Relaxed structures from a DFT study of interstitial B at the coincidence interface of Al-terminated θ-CuAl2(001) with two sheets of graphene

They can include metastable forms and reference structures, such as a clean host or a free molecule. Learned potentials proposed many of the starting structures, and made any amorphous part.

A periodic cell (Al60BC80Cu30), relaxed in r2SCAN+rVV10 with the first 58 atoms held:
171
Lattice="5.9905 5.9905 0 -11.981 5.9905 0 -0.4196 -0.4196 19.7198" pbc="T T T"
C -1.664 1.918 14.944
C -3.055 2.309 14.935
C 0.729 2.502 14.941
C -0.66 2.914 14.92
C -5.859 3.106 14.927
C -7.25 3.51 14.918
C -1.061 4.307 14.917
C -2.451 4.716 14.936
C -7.655 4.902 14.927
C -9.041 5.315 14.938
C -0.06 5.302 14.94
C -5.254 5.507 14.93
C 3.722 5.499 14.941
C 2.335 5.91 14.925
C -2.864 6.102 14.932
C -4.254 6.506 14.918
C -9.45 6.704 14.92
C -10.842 7.105 14.925
C 1.934 7.302 14.92
C -8.452 7.706 14.935
C 0.545 7.71 14.938
C -4.659 7.897 14.932
C -6.044 8.309 14.936
C -2.257 8.504 14.942
C -8.843 9.097 14.944
C -6.454 9.7 14.917
C -7.846 10.1 14.92
C -5.459 10.701 14.94
C -1.261 0.516 14.996
C 1.737 3.51 14.996
C -3.456 3.708 14.985
C -4.858 4.113 14.963
C 1.332 4.911 14.953
C -6.648 5.902 14.963
C -11.84 6.102 14.953
C -0.46 6.701 14.998
C -1.862 7.109 14.981
C -7.053 7.305 14.985
C -3.652 8.898 14.981
C -4.059 10.301 14.998
Cu -1.098 0.675 17.244
Cu 1.895 3.673 17.244
Cu -3.961 3.789 17.232
Cu -6.971 6.799 17.232
Cu -0.973 6.787 17.231
Cu -3.974 9.788 17.231
Al -3.086 1.701 18.49
Al -6.033 2.825 18.484
Al -0.11 2.755 18.494
Al -7.935 4.728 18.484
Al -1.942 4.727 18.487
Al 3.975 4.66 18.494
Al -10.982 5.792 18.486
Al -4.933 5.828 18.483
Al 1.022 5.769 18.486
Al -9.06 7.675 18.49
Al -3.03 7.73 18.478
Al -6.034 8.819 18.487
Al 1.434 2.107 1.111
Al -1.549 3.216 1.099
Al -5.627 5.129 1.095
Al 0.34 5.118 1.092
Al -8.626 6.226 1.102
Al -2.638 6.225 1.101
Al 3.33 6.21 1.103
Al -4.532 8.125 1.104
Al 1.461 8.126 1.093
Al -7.537 9.208 1.096
Al -1.537 9.23 1.102
Al -5.649 11.11 1.117
Cu -0.614 1.181 2.308
Cu -3.579 4.175 2.297
Cu 2.389 4.159 2.285
Cu -6.582 7.168 2.291
Cu -0.594 7.172 2.275
Cu -3.593 10.172 2.294
Al 1.441 6.209 3.446
Al -2.645 2.131 3.482
Al -5.606 3.22 3.466
Al 0.363 3.211 3.487
Al -7.548 5.133 3.466
Al -1.548 5.139 3.476
Al 4.429 5.149 3.477
Al -10.569 6.208 3.491
Al -4.558 6.188 3.486
Al -8.619 8.122 3.472
Al -2.635 8.133 3.459
Al -5.633 9.201 3.466
Cu -0.611 1.188 4.73
Cu -3.582 4.166 4.717
Cu 2.425 4.171 4.668
Cu -6.592 7.159 4.685
Cu -0.599 7.2 4.655
Cu -3.603 10.16 4.683
Al -4.558 2.103 5.842
Al 1.444 2.121 5.84
Al -1.51 3.264 5.771
Al 0.416 5.191 5.782
Al -8.648 6.23 5.836
Al -2.653 6.219 5.822
Al -4.539 8.106 5.835
Al -7.514 9.216 5.835
Al -1.541 9.238 5.824
Al -5.609 5.108 5.86
Al 3.32 6.202 5.857
Al -5.654 11.145 5.865
Cu 2.405 4.144 7.112
Cu -6.557 7.149 7.13
Cu -0.637 7.17 7.091
Cu -3.612 10.197 7.122
Cu -0.707 1.275 7.273
Cu -3.508 4.066 7.256
B -1.612 3.176 7.962
Al -5.734 3.277 8.069
Al 4.518 5.027 8.079
Al -7.546 5.128 8.103
Al -4.459 6.23 8.085
Al -10.528 6.288 8.1
Al -8.62 8.07 8.095
Al -2.683 8.146 8.085
Al -5.62 9.197 8.118
Al -3.064 1.725 8.213
Al 0.481 3.264 8.194
Al -1.549 5.274 8.202
Al 1.159 5.954 8.324
C -1.246 0.421 11.623
C -0.243 1.425 11.62
C -3.043 2.218 11.62
C -4.437 2.622 11.62
C -0.648 2.816 11.62
C -2.04 3.221 11.62
C -7.236 3.417 11.629
C 1.75 3.416 11.625
C 0.356 3.82 11.622
C -4.841 4.015 11.624
C -6.233 4.419 11.63
C 2.754 4.419 11.626
C -2.445 4.612 11.614
C -3.838 5.018 11.618
C -9.033 5.213 11.61
C -0.048 5.213 11.626
C -10.427 5.618 11.608
C -1.441 5.617 11.613
C -6.637 5.812 11.619
C 2.35 5.811 11.629
C -8.03 6.216 11.61
C 0.956 6.216 11.625
C -4.241 6.411 11.619
C -5.634 6.815 11.614
C 3.352 6.815 11.626
C -10.831 7.012 11.617
C -1.846 7.012 11.624
C -3.238 7.415 11.625
C -8.435 7.61 11.613
C 0.551 7.61 11.623
C -9.828 8.014 11.622
C -0.842 8.015 11.626
C -6.039 8.208 11.607
C -7.431 8.613 11.612
C -3.641 8.807 11.619
C -5.035 9.212 11.607
C -2.638 9.811 11.619
C -7.835 10.006 11.62
C -5.44 10.605 11.613
C -6.832 11.009 11.62
Cu -1.04 0.733 19.623
Cu 1.954 3.728 19.614
Cu -3.997 3.768 19.609
Cu -6.992 6.761 19.609
Cu -1.006 6.766 19.604
Cu -4 9.757 19.613

A periodic cell (Al60C80Cu30), relaxed in r2SCAN+rVV10 with the first 58 atoms held:
170
Lattice="5.9905 5.9905 0 -11.981 5.9905 0 -0.4196 -0.4196 19.7198" pbc="T T T"
C -1.664 1.918 14.944
C -3.055 2.309 14.935
C 0.729 2.502 14.941
C -0.66 2.914 14.92
C -5.859 3.106 14.927
C -7.25 3.51 14.918
C -1.061 4.307 14.917
C -2.451 4.716 14.936
C -7.655 4.902 14.927
C -9.041 5.315 14.938
C -0.06 5.302 14.94
C -5.254 5.507 14.93
C 3.722 5.499 14.941
C 2.335 5.91 14.925
C -2.864 6.102 14.932
C -4.254 6.506 14.918
C -9.45 6.704 14.92
C -10.842 7.105 14.925
C 1.934 7.302 14.92
C -8.452 7.706 14.935
C 0.545 7.71 14.938
C -4.659 7.897 14.932
C -6.044 8.309 14.936
C -2.257 8.504 14.942
C -8.843 9.097 14.944
C -6.454 9.7 14.917
C -7.846 10.1 14.92
C -5.459 10.701 14.94
C -1.261 0.516 14.996
C 1.737 3.51 14.996
C -3.456 3.708 14.985
C -4.858 4.113 14.963
C 1.332 4.911 14.953
C -6.648 5.902 14.963
C -11.84 6.102 14.953
C -0.46 6.701 14.998
C -1.862 7.109 14.981
C -7.053 7.305 14.985
C -3.652 8.898 14.981
C -4.059 10.301 14.998
Cu -1.098 0.675 17.244
Cu 1.895 3.673 17.244
Cu -3.961 3.789 17.232
Cu -6.971 6.799 17.232
Cu -0.973 6.787 17.231
Cu -3.974 9.788 17.231
Al -3.086 1.701 18.49
Al -6.033 2.825 18.484
Al -0.11 2.755 18.494
Al -7.935 4.728 18.484
Al -1.942 4.727 18.487
Al 3.975 4.66 18.494
Al -10.982 5.792 18.486
Al -4.933 5.828 18.483
Al 1.022 5.769 18.486
Al -9.06 7.675 18.49
Al -3.03 7.73 18.478
Al -6.034 8.819 18.487
Al 1.435 2.11 1.113
Al -1.546 3.215 1.101
Al -5.629 5.134 1.087
Al 0.342 5.12 1.11
Al -8.629 6.229 1.099
Al -2.636 6.23 1.1
Al 3.33 6.205 1.113
Al -4.53 8.126 1.1
Al 1.46 8.124 1.1
Al -7.543 9.213 1.1
Al -1.532 9.226 1.105
Al -5.643 11.106 1.11
Cu -0.608 1.17 2.301
Cu -3.586 4.178 2.284
Cu 2.389 4.163 2.301
Cu -6.583 7.175 2.283
Cu -0.589 7.173 2.287
Cu -3.588 10.172 2.288
Al -2.629 2.142 3.479
Al -5.619 3.213 3.471
Al 0.364 3.2 3.493
Al -7.548 5.143 3.471
Al -1.554 5.139 3.473
Al 4.421 5.136 3.493
Al -10.55 6.206 3.479
Al -4.552 6.207 3.465
Al 1.437 6.202 3.478
Al -8.619 8.132 3.478
Al -2.625 8.137 3.467
Al -5.623 9.206 3.472
Cu -0.598 1.175 4.703
Cu -3.589 4.176 4.679
Cu 2.395 4.172 4.701
Cu -6.584 7.171 4.678
Cu -0.596 7.173 4.68
Cu -3.589 10.165 4.682
Al -4.535 2.125 5.837
Al -1.542 3.228 5.849
Al -5.642 5.121 5.83
Al 0.345 5.126 5.848
Al -8.636 6.227 5.838
Al -2.645 6.224 5.834
Al -4.536 8.117 5.833
Al -7.53 9.217 5.846
Al -1.538 9.221 5.837
Al 1.448 2.129 5.867
Al 3.347 6.217 5.867
Al -5.638 11.11 5.852
Cu -3.593 4.175 7.123
Cu -6.585 7.167 7.123
Cu -0.6 7.176 7.126
Cu -3.586 10.164 7.128
Cu -0.595 1.181 7.164
Cu 2.401 4.176 7.159
Al -2.687 2.104 8.1
Al -5.663 3.254 8.089
Al 0.294 3.289 8.096
Al -7.504 5.098 8.089
Al -1.544 5.126 8.108
Al 4.508 5.063 8.097
Al -10.484 6.245 8.102
Al -4.514 6.244 8.082
Al 1.467 6.257 8.103
Al -8.652 8.086 8.103
Al -2.681 8.084 8.079
Al -5.635 9.213 8.11
C -1.164 0.67 11.62
C -2.557 1.073 11.617
C 1.231 1.27 11.615
C -0.161 1.673 11.618
C 2.234 2.273 11.617
C -2.961 2.466 11.609
C -4.355 2.871 11.61
C -0.565 3.066 11.616
C -1.958 3.47 11.611
C -7.155 3.665 11.626
C 1.831 3.665 11.62
C -8.547 4.069 11.619
C 0.438 4.069 11.618
C -4.759 4.264 11.619
C 4.227 4.264 11.615
C -6.152 4.668 11.628
C 2.834 4.668 11.618
C -2.363 4.863 11.607
C -3.756 5.267 11.615
C 5.23 5.267 11.616
C -8.951 5.462 11.61
C 0.034 5.462 11.612
C -10.345 5.867 11.607
C -1.359 5.866 11.608
C -6.556 6.06 11.62
C 2.431 6.06 11.615
C -7.949 6.465 11.611
C 1.037 6.465 11.608
C -4.16 6.66 11.621
C -5.552 7.064 11.616
C -1.764 7.26 11.618
C -3.156 7.664 11.623
C -8.353 7.858 11.609
C 0.632 7.859 11.609
C -0.76 8.263 11.618
C -5.957 8.457 11.607
C -7.35 8.862 11.61
C -3.56 9.056 11.619
C -4.953 9.461 11.608
C -5.358 10.854 11.612
Cu -1.041 0.731 19.621
Cu 1.951 3.73 19.622
Cu -3.997 3.766 19.606
Cu -6.994 6.764 19.605
Cu -1.004 6.763 19.61
Cu -3.997 9.756 19.61

A periodic cell (Al60BC80Cu30), relaxed in r2SCAN+rVV10 with the first 58 atoms held:
171
Lattice="5.9905 5.9905 0 -11.981 5.9905 0 -0.4196 -0.4196 19.7198" pbc="T T T"
C -1.664 1.918 14.944
C -3.055 2.309 14.935
C 0.729 2.502 14.941
C -0.66 2.914 14.92
C -5.859 3.106 14.927
C -7.25 3.51 14.918
C -1.061 4.307 14.917
C -2.451 4.716 14.936
C -7.655 4.902 14.927
C -9.041 5.315 14.938
C -0.06 5.302 14.94
C -5.254 5.507 14.93
C 3.722 5.499 14.941
C 2.335 5.91 14.925
C -2.864 6.102 14.932
C -4.254 6.506 14.918
C -9.45 6.704 14.92
C -10.842 7.105 14.925
C 1.934 7.302 14.92
C -8.452 7.706 14.935
C 0.545 7.71 14.938
C -4.659 7.897 14.932
C -6.044 8.309 14.936
C -2.257 8.504 14.942
C -8.843 9.097 14.944
C -6.454 9.7 14.917
C -7.846 10.1 14.92
C -5.459 10.701 14.94
C -1.261 0.516 14.996
C 1.737 3.51 14.996
C -3.456 3.708 14.985
C -4.858 4.113 14.963
C 1.332 4.911 14.953
C -6.648 5.902 14.963
C -11.84 6.102 14.953
C -0.46 6.701 14.998
C -1.862 7.109 14.981
C -7.053 7.305 14.985
C -3.652 8.898 14.981
C -4.059 10.301 14.998
Cu -1.098 0.675 17.244
Cu 1.895 3.673 17.244
Cu -3.961 3.789 17.232
Cu -6.971 6.799 17.232
Cu -0.973 6.787 17.231
Cu -3.974 9.788 17.231
Al -3.086 1.701 18.49
Al -6.033 2.825 18.484
Al -0.11 2.755 18.494
Al -7.935 4.728 18.484
Al -1.942 4.727 18.487
Al 3.975 4.66 18.494
Al -10.982 5.792 18.486
Al -4.933 5.828 18.483
Al 1.022 5.769 18.486
Al -9.06 7.675 18.49
Al -3.03 7.73 18.478
Al -6.034 8.819 18.487
Al 1.439 2.116 1.111
Al -1.543 3.221 1.081
Al -5.633 5.143 1.087
Al 0.345 5.125 1.11
Al -8.624 6.231 1.105
Al -2.632 6.236 1.1
Al 3.326 6.207 1.101
Al -4.529 8.13 1.105
Al 1.457 8.124 1.094
Al -7.545 9.221 1.105
Al -1.526 9.225 1.116
Al -5.636 11.103 1.106
Cu -0.603 1.175 2.281
Cu -3.583 4.189 2.27
Cu 2.383 4.172 2.307
Cu -6.58 7.186 2.292
Cu -0.583 7.171 2.3
Cu -3.579 10.174 2.298
Al -2.632 2.145 3.444
Al -5.624 3.208 3.463
Al 0.355 3.211 3.485
Al -1.553 5.141 3.475
Al 4.412 5.132 3.476
Al -7.535 5.155 3.47
Al -10.537 6.213 3.469
Al -4.548 6.227 3.46
Al 1.451 6.223 3.481
Al -2.601 8.144 3.491
Al -8.613 8.158 3.494
Al -5.615 9.22 3.47
Cu -3.614 4.188 4.649
Cu -0.592 1.155 4.663
Cu 2.389 4.194 4.728
Cu -6.576 7.194 4.685
Cu -0.58 7.17 4.72
Cu -3.571 10.179 4.692
Al 1.458 2.144 5.834
Al -4.506 2.16 5.836
Al -1.602 3.171 5.778
Al -5.655 5.132 5.817
Al 0.317 5.1 5.777
Al -8.635 6.249 5.839
Al -2.639 6.241 5.821
Al 3.368 6.257 5.849
Al -4.526 8.123 5.842
Al -5.632 11.104 5.834
Al -7.562 9.247 5.865
Al -1.521 9.19 5.876
Cu -0.555 1.195 7.105
Cu -3.577 4.224 7.085
Cu -6.62 7.207 7.13
Cu -3.562 10.141 7.137
Cu 2.314 4.308 7.274
Cu -0.484 7.104 7.26
B 0.417 5.213 7.964
Al -5.67 3.334 8.073
Al -7.526 5.142 8.103
Al 4.548 5.087 8.079
Al -10.485 6.206 8.101
Al -4.582 6.244 8.1
Al -2.67 8.03 8.087
Al -8.715 8.133 8.094
Al -5.624 9.225 8.111
Al 0.336 3.118 8.196
Al -1.681 5.141 8.202
Al 1.87 6.67 8.199
Al -2.348 2.442 8.336
C -0.443 1.312 11.624
C -1.835 1.715 11.631
C 0.561 2.316 11.616
C -4.636 2.512 11.627
C -6.029 2.917 11.624
C -2.24 3.111 11.622
C -3.634 3.515 11.625
C 0.156 3.71 11.616
C -1.236 4.114 11.618
C -6.433 4.309 11.628
C 2.551 4.309 11.623
C -7.826 4.713 11.619
C 1.16 4.713 11.623
C -4.037 4.908 11.621
C -5.431 5.312 11.624
C 3.555 5.312 11.629
C -10.626 5.507 11.616
C -1.641 5.508 11.609
C -12.02 5.911 11.623
C -3.035 5.912 11.617
C -8.23 6.107 11.617
C 0.755 6.107 11.625
C -9.623 6.511 11.621
C -0.636 6.512 11.616
C -5.834 6.706 11.619
C 3.152 6.704 11.637
C -7.227 7.11 11.617
C 1.759 7.109 11.63
C -3.439 7.304 11.621
C -4.831 7.708 11.619
C -10.027 7.903 11.622
C -1.041 7.903 11.617
C -2.435 8.307 11.615
C -7.631 8.503 11.617
C -9.025 8.907 11.619
C -5.235 9.101 11.614
C -6.629 9.506 11.621
C -2.839 9.701 11.615
C -4.231 10.104 11.614
C -7.033 10.898 11.626
Cu -1.04 0.728 19.613
Cu 1.949 3.729 19.622
Cu -4.001 3.77 19.599
Cu -6.995 6.767 19.609
Cu -1.006 6.762 19.613
Cu -3.994 9.756 19.615

A periodic cell (Al60C80Cu30), relaxed in r2SCAN+rVV10 with the first 58 atoms held:
170
Lattice="5.9905 5.9905 0 -11.981 5.9905 0 -0.4196 -0.4196 19.7198" pbc="T T T"
C -1.664 1.918 14.944
C -3.055 2.309 14.935
C 0.729 2.502 14.941
C -0.66 2.914 14.92
C -5.859 3.106 14.927
C -7.25 3.51 14.918
C -1.061 4.307 14.917
C -2.451 4.716 14.936
C -7.655 4.902 14.927
C -9.041 5.315 14.938
C -0.06 5.302 14.94
C -5.254 5.507 14.93
C 3.722 5.499 14.941
C 2.335 5.91 14.925
C -2.864 6.102 14.932
C -4.254 6.506 14.918
C -9.45 6.704 14.92
C -10.842 7.105 14.925
C 1.934 7.302 14.92
C -8.452 7.706 14.935
C 0.545 7.71 14.938
C -4.659 7.897 14.932
C -6.044 8.309 14.936
C -2.257 8.504 14.942
C -8.843 9.097 14.944
C -6.454 9.7 14.917
C -7.846 10.1 14.92
C -5.459 10.701 14.94
C -1.261 0.516 14.996
C 1.737 3.51 14.996
C -3.456 3.708 14.985
C -4.858 4.113 14.963
C 1.332 4.911 14.953
C -6.648 5.902 14.963
C -11.84 6.102 14.953
C -0.46 6.701 14.998
C -1.862 7.109 14.981
C -7.053 7.305 14.985
C -3.652 8.898 14.981
C -4.059 10.301 14.998
Cu -1.098 0.675 17.244
Cu 1.895 3.673 17.244
Cu -3.961 3.789 17.232
Cu -6.971 6.799 17.232
Cu -0.973 6.787 17.231
Cu -3.974 9.788 17.231
Al -3.086 1.701 18.49
Al -6.033 2.825 18.484
Al -0.11 2.755 18.494
Al -7.935 4.728 18.484
Al -1.942 4.727 18.487
Al 3.975 4.66 18.494
Al -10.982 5.792 18.486
Al -4.933 5.828 18.483
Al 1.022 5.769 18.486
Al -9.06 7.675 18.49
Al -3.03 7.73 18.478
Al -6.034 8.819 18.487
Al 1.436 2.108 1.109
Al -1.547 3.215 1.1
Al -5.629 5.133 1.089
Al 0.34 5.121 1.109
Al -8.628 6.226 1.101
Al -2.637 6.229 1.101
Al 3.328 6.206 1.109
Al -4.53 8.125 1.1
Al 1.458 8.124 1.102
Al -7.543 9.211 1.098
Al -1.533 9.225 1.108
Al -5.643 11.104 1.109
Cu -0.609 1.168 2.296
Cu -3.588 4.178 2.287
Cu 2.388 4.162 2.294
Cu -6.582 7.172 2.284
Cu -0.592 7.173 2.29
Cu -3.588 10.169 2.291
Al -2.63 2.142 3.477
Al -5.62 3.211 3.477
Al 0.36 3.201 3.484
Al -7.549 5.14 3.476
Al -1.559 5.141 3.478
Al 4.423 5.132 3.483
Al -10.55 6.202 3.478
Al -4.553 6.205 3.47
Al 1.433 6.203 3.475
Al -8.62 8.129 3.472
Al -2.626 8.136 3.473
Al -5.62 9.2 3.476
Cu -0.599 1.173 4.694
Cu -3.59 4.172 4.684
Cu 2.394 4.171 4.687
Cu -6.587 7.169 4.679
Cu -0.599 7.171 4.686
Cu -3.591 10.164 4.689
Al -4.54 2.123 5.845
Al 1.452 2.125 5.85
Al -1.541 3.223 5.847
Al -5.644 5.117 5.834
Al 0.342 5.121 5.841
Al -8.635 6.223 5.843
Al -2.649 6.219 5.845
Al 3.342 6.219 5.85
Al -4.539 8.113 5.842
Al -7.531 9.219 5.835
Al -1.543 9.217 5.848
Al -5.641 11.109 5.851
Cu -0.593 1.177 7.149
Cu -3.591 4.167 7.134
Cu 2.398 4.176 7.134
Cu -6.588 7.167 7.127
Cu -0.605 7.171 7.138
Cu -3.592 10.162 7.141
Al -2.682 2.085 8.092
Al -5.669 3.253 8.096
Al 0.324 3.26 8.097
Al -7.507 5.097 8.097
Al -1.519 5.096 8.097
Al 4.477 5.087 8.097
Al -4.529 6.227 8.099
Al 1.464 6.242 8.1
Al -10.479 6.26 8.092
Al -8.647 8.108 8.1
Al -2.695 8.073 8.09
Al -5.666 9.234 8.098
C -0.336 1.445 11.614
C -1.729 1.85 11.616
C 0.667 2.449 11.616
C -4.529 2.644 11.617
C -5.922 3.049 11.616
C -2.133 3.244 11.617
C -3.526 3.648 11.617
C 0.263 3.842 11.618
C -1.13 4.246 11.62
C -6.326 4.441 11.621
C 2.659 4.441 11.614
C -7.719 4.846 11.615
C 1.267 4.845 11.615
C -3.93 5.04 11.616
C -5.324 5.444 11.617
C 3.662 5.445 11.615
C -10.519 5.64 11.614
C -1.534 5.639 11.615
C -11.913 6.044 11.615
C -2.928 6.044 11.619
C -8.123 6.239 11.617
C 0.862 6.239 11.614
C -9.516 6.643 11.62
C -0.531 6.644 11.614
C -5.728 6.838 11.616
C 3.258 6.838 11.62
C -7.12 7.242 11.617
C 1.866 7.242 11.621
C -3.332 7.436 11.62
C -4.724 7.84 11.619
C -9.921 8.035 11.62
C -0.935 8.035 11.613
C -2.328 8.44 11.613
C -7.524 8.635 11.617
C -8.918 9.039 11.616
C -5.128 9.234 11.614
C -6.521 9.638 11.62
C -2.733 9.833 11.613
C -4.124 10.237 11.614
C -6.925 11.031 11.618
Cu -1.042 0.731 19.619
Cu 1.95 3.729 19.619
Cu -3.998 3.766 19.607
Cu -6.995 6.763 19.605
Cu -1.005 6.763 19.611
Cu -3.997 9.755 19.611

A periodic cell (Al60BC80Cu30), relaxed in r2SCAN+rVV10 with the first 58 atoms held:
171
Lattice="5.9905 5.9905 0 -11.981 5.9905 0 -0.4196 -0.4196 19.7198" pbc="T T T"
C -1.664 1.918 14.944
C -3.055 2.309 14.935
C 0.729 2.502 14.941
C -0.66 2.914 14.92
C -5.859 3.106 14.927
C -7.25 3.51 14.918
C -1.061 4.307 14.917
C -2.451 4.716 14.936
C -7.655 4.902 14.927
C -9.041 5.315 14.938
C -0.06 5.302 14.94
C -5.254 5.507 14.93
C 3.722 5.499 14.941
C 2.335 5.91 14.925
C -2.864 6.102 14.932
C -4.254 6.506 14.918
C -9.45 6.704 14.92
C -10.842 7.105 14.925
C 1.934 7.302 14.92
C -8.452 7.706 14.935
C 0.545 7.71 14.938
C -4.659 7.897 14.932
C -6.044 8.309 14.936
C -2.257 8.504 14.942
C -8.843 9.097 14.944
C -6.454 9.7 14.917
C -7.846 10.1 14.92
C -5.459 10.701 14.94
C -1.261 0.516 14.996
C 1.737 3.51 14.996
C -3.456 3.708 14.985
C -4.858 4.113 14.963
C 1.332 4.911 14.953
C -6.648 5.902 14.963
C -11.84 6.102 14.953
C -0.46 6.701 14.998
C -1.862 7.109 14.981
C -7.053 7.305 14.985
C -3.652 8.898 14.981
C -4.059 10.301 14.998
Cu -1.098 0.675 17.244
Cu 1.895 3.673 17.244
Cu -3.961 3.789 17.232
Cu -6.971 6.799 17.232
Cu -0.973 6.787 17.231
Cu -3.974 9.788 17.231
Al -3.086 1.701 18.49
Al -6.033 2.825 18.484
Al -0.11 2.755 18.494
Al -7.935 4.728 18.484
Al -1.942 4.727 18.487
Al 3.975 4.66 18.494
Al -10.982 5.792 18.486
Al -4.933 5.828 18.483
Al 1.022 5.769 18.486
Al -9.06 7.675 18.49
Al -3.03 7.73 18.478
Al -6.034 8.819 18.487
Al 1.429 2.115 1.11
Al -1.557 3.224 1.103
Al -5.629 5.135 1.091
Al 0.335 5.133 1.115
Al -8.634 6.233 1.087
Al -2.638 6.23 1.111
Al 3.317 6.216 1.099
Al -4.534 8.129 1.087
Al 1.45 8.132 1.113
Al -7.552 9.22 1.095
Al -1.534 9.227 1.108
Al -5.651 11.111 1.103
Cu -0.624 1.189 2.294
Cu -3.593 4.184 2.314
Cu 2.37 4.177 2.296
Cu -6.589 7.183 2.274
Cu -0.598 7.18 2.317
Cu -3.597 10.177 2.277
Al -7.557 5.15 3.45
Al -5.639 9.224 3.443
Al -2.65 2.151 3.493
Al -5.635 3.228 3.489
Al 0.331 3.232 3.481
Al -1.591 5.174 3.52
Al 4.4 5.155 3.469
Al -10.558 6.225 3.456
Al -4.559 6.217 3.471
Al 1.421 6.217 3.496
Al -8.64 8.137 3.455
Al -2.634 8.142 3.473
Cu -0.592 1.2 4.691
Cu -3.632 4.192 4.737
Cu 2.368 4.162 4.693
Cu -6.604 7.192 4.654
Cu -0.615 7.212 4.739
Cu -3.608 10.182 4.655
Al -4.525 2.113 5.811
Al -1.571 3.27 5.836
Al -5.689 5.165 5.843
Al 0.307 5.158 5.844
Al -8.642 6.229 5.807
Al 3.375 6.19 5.802
Al -4.56 8.14 5.82
Al -7.548 9.254 5.813
Al -1.58 9.269 5.843
Al -5.674 11.127 5.813
Al 1.435 2.136 5.862
Al -2.664 6.238 5.865
Cu -6.619 7.227 7.08
Cu -3.649 10.195 7.077
Cu -0.609 1.196 7.154
Cu 2.385 4.188 7.155
Cu -3.715 4.117 7.275
Cu -0.533 7.293 7.279
B -4.617 2.218 8.027
Al 0.24 3.338 8.074
Al 4.488 5.087 8.111
Al -1.602 5.184 8.133
Al -10.538 6.247 8.076
Al -4.554 6.315 8.083
Al -8.669 8.121 8.073
Al -2.738 8.131 8.078
Al -5.655 9.234 8.1
Al -2.518 2.13 8.17
Al -6.094 3.68 8.199
Al 1.471 6.112 8.16
Al -7.886 5.473 8.296
C -1.208 0.528 11.612
C -2.601 0.932 11.605
C -0.206 1.532 11.612
C -3.007 2.325 11.605
C -4.4 2.729 11.615
C -0.61 2.924 11.609
C -2.003 3.329 11.605
C -7.199 3.523 11.629
C 1.786 3.523 11.613
C -8.592 3.926 11.622
C 0.393 3.928 11.61
C -4.803 4.122 11.625
C -6.196 4.526 11.633
C 2.79 4.526 11.609
C -2.408 4.721 11.607
C -3.8 5.125 11.618
C -8.996 5.319 11.611
C -0.011 5.32 11.607
C -10.39 5.725 11.607
C -1.404 5.725 11.607
C -6.599 5.919 11.626
C 2.386 5.919 11.601
C -7.992 6.323 11.613
C 0.992 6.324 11.6
C -4.204 6.518 11.621
C -5.597 6.922 11.618
C -10.794 7.118 11.61
C -1.808 7.118 11.619
C -3.2 7.521 11.624
C -8.398 7.717 11.611
C 0.588 7.718 11.612
C -9.791 8.121 11.612
C -0.804 8.121 11.621
C -6.002 8.315 11.607
C -7.394 8.72 11.609
C -3.604 8.914 11.619
C -4.998 9.319 11.607
C -7.799 10.113 11.61
C -5.403 10.712 11.611
C -6.795 11.116 11.612
Cu -1.044 0.734 19.617
Cu 1.946 3.731 19.619
Cu -3.999 3.767 19.618
Cu -6.994 6.764 19.6
Cu -1.006 6.765 19.622
Cu -3.997 9.755 19.606
